Relaxed surfaces of Cd2AgAlO4 (Pmn21)

Miller indices refer to the conventional cell with roughly a = 7.1 Å, b = 6.0 Å, c = 5.5 Å. A slab's termination, or an adsorbate's site, needn't be the most stable one. Unless it was free, the lattice is the bulk crystal's, which may come from another functional.

A (110) slab (6 Ag, 6 Al, 12 Cd and 24 O atoms), relaxed in r2SCAN:
48
Lattice="5.5814 0 0 0 9.1977 0 0 0 27.337" pbc="T T F"
O 0.598 8.912 7.481
Ag 2.484 7.977 7.561
O 3.597 6.229 7.977
Cd 5.549 6.942 8.033
O 0.611 2.367 8.654
Cd 2.707 2.404 8.675
Al 0.044 0.717 8.804
O 3.864 0.666 8.906
O 1.106 5.682 9.39
Al 2.865 5.684 9.483
O 3.432 4.052 9.85
Cd 0.034 3.931 10.043
O 0.661 0.029 10.349
Cd 2.839 8.836 10.549
O 3.374 6.742 10.818
Ag 0.145 7.132 11.193
Ag 2.837 2.918 11.848
O 0.488 3.221 12.082
Cd 0.023 1.092 12.173
O 3.435 0.735 12.381
Cd 2.8 6.123 12.823
O 0.622 5.912 13.098
Al 0.006 4.281 13.41
O 3.831 4.352 13.53
O 1.04 0.077 13.807
Al 2.797 0.148 13.927
O 3.413 7.714 14.239
Cd 0.009 7.503 14.514
O 0.644 3.694 14.956
Cd 2.814 3.337 15.164
O 3.278 1.207 15.255
Ag 0.047 1.511 15.489
Ag 2.936 6.495 16.144
O 0.583 6.884 16.519
Cd 0.048 4.79 16.788
O 3.452 4.4 16.988
Cd 2.825 0.498 17.295
O 0.642 0.377 17.487
Al 0.074 7.942 17.854
O 3.897 7.945 17.947
O 1.073 3.762 18.431
Al 2.835 3.712 18.533
Cd 5.497 2.024 18.662
O 3.402 2.062 18.683
Cd 2.758 6.684 19.304
O 0.806 7.397 19.36
Ag 5.274 5.65 19.776
O 3.388 4.715 19.856

A (230) slab (14 Ag, 14 Al, 28 Cd and 56 O atoms), relaxed in r2SCAN:
112
Lattice="5.5814 0 0 0 24.3991 0 0 0 28.184" pbc="T T F"
O 3.602 21.445 7.51
Ag 2.485 23.227 7.466
O 0.622 24.191 7.572
Cd 5.539 22.157 7.699
O 1.105 20.609 8.735
Al 2.868 20.581 8.863
O 3.465 18.947 8.999
Al 0.06 0.538 9.053
O 3.879 0.48 9.129
Ag 2.463 7.931 9.147
O 0.629 2.186 9.231
O 0.576 8.864 9.24
Cd 2.727 2.23 9.257
O 3.583 6.143 9.256
Cd 5.54 6.819 9.451
Cd 5.533 19.004 9.451
Ag 3.03 17.232 10.133
O 3.357 21.443 10.364
O 0.67 23.974 10.447
Cd 2.854 23.549 10.538
O 1.101 5.342 10.559
Al 2.861 5.329 10.641
O 3.437 3.658 10.699
Al 0.012 9.618 10.716
O 3.829 9.566 10.798
O 0.554 11.282 10.838
Cd 2.65 11.305 10.843
Cd 0.039 3.492 10.862
O 3.34 15.285 10.914
Ag 0.122 21.786 10.856
O 0.629 17.766 11.074
Cd 5.38 15.802 11.152
O 3.375 6.137 12.14
O 0.645 8.679 12.115
Cd 2.822 8.243 12.229
O 0.948 14.39 12.248
Cd 2.885 20.427 12.23
O 3.322 12.763 12.287
Al 2.706 14.428 12.294
Cd 0.056 0.333 12.428
Ag 2.873 2.151 12.457
Cd 5.496 12.504 12.508
O 0.696 20.244 12.487
O 3.469 24.309 12.532
Ag 0.147 6.451 12.608
Al 0.095 18.582 12.566
O 0.526 2.442 12.743
O 3.932 18.612 12.675
O 3.251 15.181 13.807
O 1.075 23.409 13.827
O 3.449 21.777 13.929
Al 2.834 23.439 13.941
Cd 2.837 5.152 14.007
Ag 2.801 11.186 13.956
Cd 2.875 17.326 14.028
O 0.701 17.693 13.972
Al 0.044 3.246 14.243
O 3.492 8.992 14.212
Cd 0.085 9.359 14.156
Ag 0.01 15.499 14.228
Cd 0.046 21.533 14.177
O 0.658 4.908 14.255
O 3.866 3.276 14.357
O 0.46 11.504 14.377
O 3.317 24.243 15.441
O 1.141 8.073 15.509
Al 2.886 8.103 15.618
Ag 2.938 20.234 15.576
Ag 0.082 0.135 15.727
O 0.678 2.376 15.652
O 3.487 6.441 15.697
Cd 2.705 14.181 15.676
Cd 2.847 1.953 15.756
O 3.738 12.295 15.936
Al 5.497 12.257 15.89
O 0.531 13.922 15.897
Cd 0.094 6.258 15.954
Cd 0.031 18.442 15.955
O 0.585 20.548 16.044
O 3.435 18.006 16.069
Cd 2.589 10.883 17.032
O 3.42 8.92 17.11
Ag 2.912 4.9 17.328
O 0.549 11.4 17.27
O 3.345 15.403 17.346
Cd 5.441 15.38 17.341
Cd 2.83 23.193 17.322
O 1.038 17.119 17.386
Al 2.803 17.067 17.468
Al 0.07 21.356 17.543
O 0.646 23.027 17.485
Cd 0.063 3.136 17.646
O 3.891 21.343 17.625
O 3.461 2.711 17.737
O 0.566 5.242 17.82
Ag 0.24 9.453 18.051
Cd 2.742 7.681 18.733
Cd 2.75 19.866 18.733
Cd 5.517 0.056 18.927
O 3.366 17.821 18.944
O 0.792 20.542 18.928
O 3.42 0.1 18.953
Ag 5.253 18.754 19.037
Al 2.851 1.748 19.131
O 1.088 1.806 19.055
O 0.674 7.738 19.185
Al 0.077 6.104 19.321
O 3.896 6.076 19.449
Cd 2.748 4.528 20.485
O 3.413 2.494 20.612
Ag 5.275 3.458 20.718
O 0.811 5.24 20.674

A (120) slab (8 Ag, 8 Al, 16 Cd and 32 O atoms), relaxed in r2SCAN:
64
Lattice="5.5814 0 0 0 15.4516 0 0 0 25.7913" pbc="T T F"
O 3.587 3.796 7.259
Ag 2.462 5.569 7.373
Cd 5.529 4.47 7.527
O 0.597 6.516 7.578
O 1.1 2.842 8.414
O 3.462 1.161 8.489
Al 2.864 2.799 8.522
Cd 5.527 1.17 8.961
Al 0.027 7.11 9.123
O 3.844 7.058 9.187
O 0.576 8.747 9.438
Cd 2.672 8.781 9.441
Ag 3.044 14.772 9.411
O 3.365 12.754 9.969
O 3.37 3.501 10.1
Cd 5.4 13.258 10.279
Cd 2.833 5.576 10.448
O 0.649 6.019 10.413
O 0.653 15.216 10.426
Ag 0.142 3.785 10.675
O 3.338 10.085 11.029
Cd 5.515 9.808 11.213
O 0.966 11.712 11.183
Al 2.726 11.739 11.234
Cd 2.905 2.268 11.833
Al 0.115 0.411 12.001
O 3.949 0.415 12.094
O 0.718 2.069 12.115
O 3.507 6.118 12.5
Cd 0.099 6.504 12.516
Ag 2.82 8.328 12.513
O 3.269 12.315 12.824
O 0.479 8.611 12.967
Ag 0.029 12.599 13.279
Cd 2.889 14.423 13.276
O 0.716 14.809 13.291
O 3.509 3.406 13.676
O 1.159 5.06 13.697
Al 2.906 5.064 13.791
Cd 0.115 3.207 13.958
O 3.757 9.215 14.609
Al 5.517 9.187 14.558
Cd 2.724 11.118 14.578
O 0.547 10.841 14.762
Ag 2.932 1.69 15.117
Cd 0.043 15.35 15.343
O 3.444 5.71 15.365
O 3.44 14.908 15.379
Cd 2.61 7.668 15.512
O 0.58 1.974 15.692
O 0.575 8.172 15.822
Ag 0.253 6.155 16.38
Cd 5.463 12.146 16.351
O 3.366 12.18 16.354
O 1.054 13.868 16.605
Al 2.817 13.817 16.668
Cd 2.736 4.305 16.831
Al 0.073 2.676 17.269
O 0.671 4.314 17.302
O 3.891 2.633 17.377
O 3.388 14.411 18.214
Cd 2.738 1.005 18.264
Ag 5.252 15.358 18.418
O 0.796 1.679 18.533
